Relaxed structures from a DFT study of these cases:
- the reaction C3H9Si* + H2 → C3H10Si + H* at a full inhibitor layer of hexamethyldisilazane (bound by SiMe3(NHSiMe3) + H* → SiC3H9* + SiC3H11N; 2.7 per nm²) on amorphous Al2O3 with 7.2 OH per nm²
- the reaction C3H9OSi* + H2 → C3H10OSi + H* at a full inhibitor layer of hexamethyldisilazane (bound by SiMe3(NHSiMe3) + H* → SiC3H9* + SiC3H11N; 2.7 per nm²) on amorphous Al2O3 with 7.2 OH per nm²
- H2 adsorbed on a full inhibitor layer of hexamethyldisilazane (bound by SiMe3(NHSiMe3) + H* → SiC3H9* + SiC3H11N; 2.7 per nm²) on amorphous Al2O3 with 7.2 OH per nm²

They can include metastable forms and reference structures, such as a clean host or a free molecule. Learned potentials proposed many of the starting structures, and made any amorphous part.

A slab (Al36C9H40O61Si3), relaxed in r2SCAN+rVV10 with the first 52 atoms held:
149
Lattice="10.3634 0 0 -0.0736 10.699 0 0 0 30" pbc="T T F"
H 0.559 4.656 6
H 9.607 0.713 6.199
H 5.632 10.403 6.731
O 0.467 5.129 6.829
O 9.748 10.666 6.761
H 9.216 6.821 7.071
O 5.081 10.394 7.52
H 5.85 3.325 7.611
H 1.074 0.032 7.696
O 8.667 6.339 7.703
O 9.895 2.857 7.856
O 7.309 9.059 7.923
O 7.394 1.112 8.008
O 5.21 2.731 8.013
O 2.407 3.369 8.13
Al 9.449 4.684 8.081
Al 1.776 5.05 8.104
O 2.843 6.349 8.106
Al 8.641 10.293 8.097
O 1.708 0.529 8.281
Al 1.059 2.227 8.485
Al 5.694 1.061 8.626
O 7.882 4.029 8.639
O 9.609 8.793 8.656
Al 8.473 2.212 8.85
Al 5.698 9.097 8.78
Al 8.071 7.672 8.858
O 3.776 9.044 9.201
Al 3.864 3.176 9.336
O 0.419 4.942 9.326
O 9.387 0.712 9.424
Al 3.141 7.388 9.432
O 4.031 1.361 9.509
O 6.329 7.542 9.528
Al 2.936 10.63 9.5
O 5.972 10.427 9.972
Al 6.879 4.149 10.114
O 0.801 2.328 10.245
O 5.134 4.168 10.174
Al 10.305 8.272 10.16
O 1.593 7.613 10.329
O 9.011 7.104 10.36
O 7.605 2.534 10.503
O 2.728 4.054 10.619
Al 0.226 0.58 10.739
O 4.096 6.629 10.674
Al 0.954 4.024 10.781
O 1.936 10.629 10.955
O 7.274 5.504 11.122
Al 5.875 6.843 11.183
O 9.971 9.604 11.252
Al 4.009 4.947 11.604
Al 5.881 10.114 11.638
Al 8.894 5.924 11.711
O 10.071 4.549 11.965
Al 8.004 1.814 12.09
Al 1.989 7.279 12.081
O 9.727 1.319 12.198
O 6.369 8.449 12.198
O 4.381 10.541 12.487
O 6.87 0.549 12.583
O 2.474 5.654 12.562
O 5.234 5.976 12.622
O 0.279 7.432 12.677
Al 2.546 10.397 12.69
O 4.496 3.6 12.784
Al 10.096 9.137 12.904
O 2.738 8.534 13.071
O 7.603 3.118 13.17
O 2.293 1.443 13.284
O 8.625 5.915 13.524
O 0.882 10.241 13.533
Al 0.366 1.228 13.712
Al 3.505 2.55 13.764
Al 6.009 3.353 13.788
Al 9.702 4.334 13.846
Al 7.07 8.513 13.88
Al 5.364 0.238 14.021
O 8.819 8.607 13.959
Al 2.257 5.403 14.294
Al 5.14 6.162 14.325
O 0.231 2.881 14.39
O 5.06 1.918 14.468
Al 9.952 7.043 14.463
O 0.558 5.518 14.562
H 1.619 3.338 14.812
O 2.585 3.716 14.766
O 6.5 7.151 14.813
O 6.611 9.992 14.797
O 9.383 0.849 14.911
O 6.028 4.724 14.922
O 3.492 6.57 14.868
Al 2.846 8.359 14.947
O 3.858 10.026 14.878
Al 7.65 5.615 15.115
O 0.992 8.05 15.195
O 8.631 4.122 15.36
Al 8.029 10.654 15.694
Al 9.232 2.485 15.801
H 3.832 10.17 15.839
O 8.862 6.738 15.95
H 0.832 8.304 16.113
H 8.571 7.58 16.362
O 7.627 1.531 16.463
O 3.048 8.589 16.698
H 4.545 1.617 16.846
O 8.443 9.371 16.796
O 10.14 2.462 17.252
H 2.895 3.073 17.334
H 4.168 5.607 17.284
H 5.121 0.043 17.451
H 6.187 4.148 17.452
H 2.003 4.575 17.548
H 5.399 6.854 17.553
H 8.877 9.578 17.624
C 5.067 1.117 17.663
H 1.004 6.588 17.816
Si 6.786 1.802 17.886
C 4.472 6.419 17.945
C 2.276 3.636 18.034
Si 3.201 7.785 18.105
C 6.786 3.63 18.205
H 7.802 4.031 18.181
H 1.747 0.437 18.39
Si 0.743 2.689 18.523
H 4.47 1.229 18.571
C 1.506 7.15 18.61
H 2.894 3.883 18.902
H 4.707 5.98 18.919
H 0.866 8.001 18.869
H 7.668 7.389 18.991
H 8.323 7.055 19.106
C 1.282 1.022 19.19
H 6.359 3.859 19.184
H 7.36 10.474 19.153
C 7.592 0.85 19.274
H 8.665 1.04 19.322
H 4.86 9.209 19.291
H 9.929 4.647 19.477
H 1.551 6.501 19.488
C 3.827 8.9 19.468
H 0.453 0.435 19.593
H 3.219 9.798 19.586
C 10.227 3.665 19.857
H 2.019 1.133 19.99
H 7.159 1.133 20.238
H 9.327 3.163 20.22
H 3.809 8.359 20.42
H 0.519 3.831 20.717

A slab (Al36C9H38O61Si3), relaxed in r2SCAN+rVV10 with the first 52 atoms held:
147
Lattice="10.3634 0 0 -0.0736 10.699 0 0 0 30" pbc="T T F"
H 0.559 4.656 6
H 9.607 0.713 6.199
H 5.632 10.403 6.731
O 0.467 5.129 6.829
O 9.748 10.666 6.761
H 9.216 6.821 7.071
O 5.081 10.394 7.52
H 5.85 3.325 7.611
H 1.074 0.032 7.696
O 8.667 6.339 7.703
O 9.895 2.857 7.856
O 7.309 9.059 7.923
O 7.394 1.112 8.008
O 5.21 2.731 8.013
O 2.407 3.369 8.13
Al 9.449 4.684 8.081
Al 1.776 5.05 8.104
O 2.843 6.349 8.106
Al 8.641 10.293 8.097
O 1.708 0.529 8.281
Al 1.059 2.227 8.485
Al 5.694 1.061 8.626
O 7.882 4.029 8.639
O 9.609 8.793 8.656
Al 8.473 2.212 8.85
Al 5.698 9.097 8.78
Al 8.071 7.672 8.858
O 3.776 9.044 9.201
Al 3.864 3.176 9.336
O 0.419 4.942 9.326
O 9.387 0.712 9.424
Al 3.141 7.388 9.432
O 4.031 1.361 9.509
O 6.329 7.542 9.528
Al 2.936 10.63 9.5
O 5.972 10.427 9.972
Al 6.879 4.149 10.114
O 0.801 2.328 10.245
O 5.134 4.168 10.174
Al 10.305 8.272 10.16
O 1.593 7.613 10.329
O 9.011 7.104 10.36
O 7.605 2.534 10.503
O 2.728 4.054 10.619
Al 0.226 0.58 10.739
O 4.096 6.629 10.674
Al 0.954 4.024 10.781
O 1.936 10.629 10.955
O 7.274 5.504 11.122
Al 5.875 6.843 11.183
O 9.971 9.604 11.252
Al 4.009 4.947 11.604
Al 5.88 10.114 11.637
Al 8.894 5.924 11.711
O 10.069 4.546 11.965
Al 8.004 1.813 12.091
Al 1.988 7.279 12.079
O 9.727 1.318 12.205
O 6.369 8.451 12.201
O 4.38 10.543 12.483
O 6.871 0.548 12.583
O 2.469 5.651 12.556
O 5.236 5.974 12.619
O 0.28 7.435 12.678
Al 2.545 10.397 12.693
O 4.495 3.6 12.787
Al 10.094 9.14 12.904
O 2.74 8.531 13.068
O 7.602 3.117 13.171
O 2.291 1.444 13.279
O 8.625 5.92 13.521
O 0.879 10.242 13.537
Al 0.363 1.227 13.724
Al 3.503 2.549 13.767
Al 6.008 3.35 13.791
Al 9.7 4.335 13.846
Al 7.072 8.519 13.884
Al 5.361 0.238 14.02
O 8.821 8.611 13.963
Al 2.255 5.396 14.286
Al 5.143 6.158 14.321
O 0.236 2.884 14.406
O 5.057 1.916 14.472
Al 9.957 7.045 14.46
O 0.556 5.516 14.557
H 1.598 3.334 14.79
O 2.576 3.711 14.766
O 6.498 7.153 14.811
O 6.613 10 14.8
O 9.376 0.867 14.93
O 6.03 4.725 14.921
O 3.496 6.55 14.859
Al 2.86 8.343 14.94
O 3.862 10.012 14.867
Al 7.65 5.625 15.111
O 1.006 8.043 15.196
O 8.627 4.132 15.353
Al 8.015 10.674 15.709
Al 9.212 2.505 15.821
H 3.817 10.175 15.824
O 8.864 6.746 15.947
H 2.204 1.139 16.003
H 0.861 8.228 16.133
H 8.577 7.588 16.359
O 7.616 1.555 16.474
H 1.026 0.014 16.668
O 3.114 8.519 16.682
O 8.445 9.395 16.813
C 1.803 0.736 16.939
H 4.507 1.744 16.96
O 10.051 2.552 17.328
H 2.45 3.994 17.252
H 5.132 0.142 17.417
H 2.604 0.185 17.428
H 6.258 4.223 17.415
H 4.16 5.624 17.411
C 5.081 1.198 17.708
H 1.018 6.393 17.69
H 8.801 9.618 17.674
Si 6.802 1.872 17.905
H 5.351 6.826 17.93
Si 1.073 2.078 18.02
Si 3.09 7.766 18.119
C 2.232 3.526 18.214
C 6.821 3.705 18.194
H 7.846 4.085 18.207
C 4.366 6.4 18.15
C 1.354 7.121 18.434
H 0.64 7.954 18.431
H 4.533 1.232 18.652
H 3.185 3.242 18.667
H 1.776 4.285 18.854
H 4.427 5.914 19.127
H 6.355 3.949 19.152
H 7.409 10.574 19.209
C 7.598 0.957 19.316
H 8.657 1.196 19.397
H 1.268 6.644 19.414
H 4.527 9.353 19.387
C 3.51 8.966 19.49
H 2.826 9.818 19.511
H 0.33 0.382 19.727
C 0.825 1.356 19.732
H 1.801 1.217 20.206
H 7.12 1.237 20.259
H 0.247 2.024 20.376
H 3.445 8.469 20.462

A slab (Al36C6H30O61Si2), relaxed in r2SCAN+rVV10 with the first 52 atoms held:
135
Lattice="10.3634 0 0 -0.0736 10.699 0 0 0 30" pbc="T T F"
H 0.559 4.656 6
H 9.607 0.713 6.199
H 5.632 10.403 6.731
O 0.467 5.129 6.829
O 9.748 10.666 6.761
H 9.216 6.821 7.071
O 5.081 10.394 7.52
H 5.85 3.325 7.611
H 1.074 0.032 7.696
O 8.667 6.339 7.703
O 9.895 2.857 7.856
O 7.309 9.059 7.923
O 7.394 1.112 8.008
O 5.21 2.731 8.013
O 2.407 3.369 8.13
Al 9.449 4.684 8.081
Al 1.776 5.05 8.104
O 2.843 6.349 8.106
Al 8.641 10.293 8.097
O 1.708 0.529 8.281
Al 1.059 2.227 8.485
Al 5.694 1.061 8.626
O 7.882 4.029 8.639
O 9.609 8.793 8.656
Al 8.473 2.212 8.85
Al 5.698 9.097 8.78
Al 8.071 7.672 8.858
O 3.776 9.044 9.201
Al 3.864 3.176 9.336
O 0.419 4.942 9.326
O 9.387 0.712 9.424
Al 3.141 7.388 9.432
O 4.031 1.361 9.509
O 6.329 7.542 9.528
Al 2.936 10.63 9.5
O 5.972 10.427 9.972
Al 6.879 4.149 10.114
O 0.801 2.328 10.245
O 5.134 4.168 10.174
Al 10.305 8.272 10.16
O 1.593 7.613 10.329
O 9.011 7.104 10.36
O 7.605 2.534 10.503
O 2.728 4.054 10.619
Al 0.226 0.58 10.739
O 4.096 6.629 10.674
Al 0.954 4.024 10.781
O 1.936 10.629 10.955
O 7.274 5.504 11.122
Al 5.875 6.843 11.183
O 9.971 9.604 11.252
Al 4.009 4.947 11.604
Al 5.876 10.119 11.641
Al 8.894 5.927 11.708
O 10.069 4.55 11.96
Al 8.004 1.813 12.091
Al 1.99 7.275 12.08
O 9.728 1.319 12.2
O 6.365 8.454 12.199
O 4.38 10.542 12.504
O 6.872 0.548 12.585
O 2.477 5.651 12.568
O 5.238 5.97 12.614
O 0.279 7.43 12.669
Al 2.544 10.399 12.687
O 4.488 3.599 12.8
Al 10.1 9.136 12.903
O 2.74 8.534 13.067
O 7.598 3.117 13.17
O 2.3 1.441 13.297
O 8.627 5.919 13.519
O 0.885 10.243 13.529
Al 0.37 1.229 13.715
Al 3.504 2.551 13.793
Al 6.007 3.349 13.795
Al 9.704 4.339 13.838
Al 7.075 8.524 13.878
Al 5.362 0.234 14.04
O 8.822 8.607 13.955
Al 2.26 5.398 14.303
Al 5.148 6.163 14.314
O 0.24 2.889 14.376
O 5.061 1.916 14.49
Al 9.951 7.043 14.456
O 0.558 5.52 14.556
H 1.606 3.336 14.811
O 2.579 3.714 14.801
O 6.504 7.154 14.799
O 6.624 10.002 14.806
O 9.393 0.859 14.919
O 6.031 4.729 14.921
O 3.505 6.562 14.866
Al 2.844 8.347 14.938
O 3.881 9.992 14.909
Al 7.653 5.622 15.109
O 0.985 8.053 15.171
O 8.636 4.13 15.349
Al 8.037 10.669 15.706
Al 9.244 2.498 15.807
O 8.863 6.744 15.948
H 3.867 10.116 15.873
H 0.845 8.31 16.091
H 8.567 7.587 16.355
O 7.66 1.548 16.487
O 2.994 8.526 16.698
O 8.443 9.388 16.815
H 4.579 1.459 17.033
O 10.156 2.486 17.276
H 2.774 5.296 17.294
H 5.404 6.509 17.333
H 6.07 4.087 17.36
H 0.38 3.215 17.474
H 8.924 9.619 17.612
H 5.228 10.63 17.596
H 1.286 6.169 17.689
C 5.192 0.999 17.812
Si 6.862 1.827 17.936
C 2.329 6.017 17.987
Si 3.3 7.627 18.02
H 5.756 8.099 18.005
H 7.664 4.153 18.141
C 5.125 7.213 18.122
C 6.686 3.663 18.156
H 4.647 1.079 18.756
H 2.319 5.548 18.975
H 6.208 3.896 19.11
H 5.379 6.741 19.075
H 8.887 1.363 19.244
C 7.84 1.064 19.324
H 7.702 10.672 19.305
C 2.795 8.614 19.524
H 1.725 8.837 19.51
H 3.328 9.567 19.558
H 7.461 1.392 20.295
H 3.01 8.076 20.451
